Crystal record: Sn2Bi2STe4 (P-3m1)

This crystal was built from Sn2Sb2STe4 (P-3m1; itself a constructed crystal) by replacing Sb by Bi.

We optimised the atoms and lattice with plane-wave r2SCAN+rVV10 in our DFT code, keeping the symmetry. We then ran the hybrid HSE06 (our DFT code) on the result. For comparison we relaxed it with rVV10 (our DFT code).

Computing times, on virtual CPUs of a shared AMD EPYC server
Method | k-points | One run
r2SCAN+rVV10 (our DFT code) | 8×8×2 | 80 s on 1 CPU
rVV10 (our DFT code) | 8×8×2 | 52 s on 1 CPU
r2SCAN-L (VASP) | 8×8×2 | not given
LAK (VASP) | 8×8×2 | not given
HSE06 (our DFT code) | 8×8×2 | 1.9 min on 6 CPUs
PBE0 (PySCF) | 4×4×1 | not given
One run is the wall time to compute the 9-atom cell from scratch, at fixed geometry with those k-points, plus any analysis of its bands, orbitals and charges, which differs between methods.

Spin-orbit coupling is left out of the properties listed below, though the crystal holds Bi and Te. The formation energy's elemental references include the S8 molecule.

The crystal is trigonal (P-3m1). Its primitive cell in extended XYZ format, in Å:
9
Lattice="4.3497 0 0 -2.1749 3.767 0 0 0 17.4407" pbc="T T T"
S 0 0 0
Sn 0 2.511 1.527
Sn 2.175 1.256 15.914
Bi 0 0 5.484
Bi 0 0 11.957
Te 0 2.511 7.216
Te 2.175 1.256 10.225
Te 0 2.511 14.041
Te 2.175 1.256 3.4

Band gap (eV): r2SCAN+rVV10 gives 0.52, HSE06 gives 0.67, rVV10 gives 0.27
Formation energy (eV/atom): r2SCAN+rVV10 gives −0.311, rVV10 gives −0.315
Volume per atom (Å³): r2SCAN+rVV10 gives 31.75, rVV10 gives 33.18
Bulk modulus (GPa): rVV10 gives 37
Harmonic-mean electron mass (m_e): r2SCAN+rVV10 gives 0.134, HSE06 gives 0.128

In r2SCAN+rVV10 the gap is direct; the conduction edge is mainly Sn p and Bi p. PBE0 typically makes a semiconductor's gap 0.5 eV too wide. The hybrid PBE0 in the program PySCF disagrees on the band gap, giving 1.30 eV.

At 0 K, r2SCAN+rVV10 finds a vibration that is very soft or unstable, though local-orbital LDA in the program CP2K finds no imaginary vibration at the zone centre.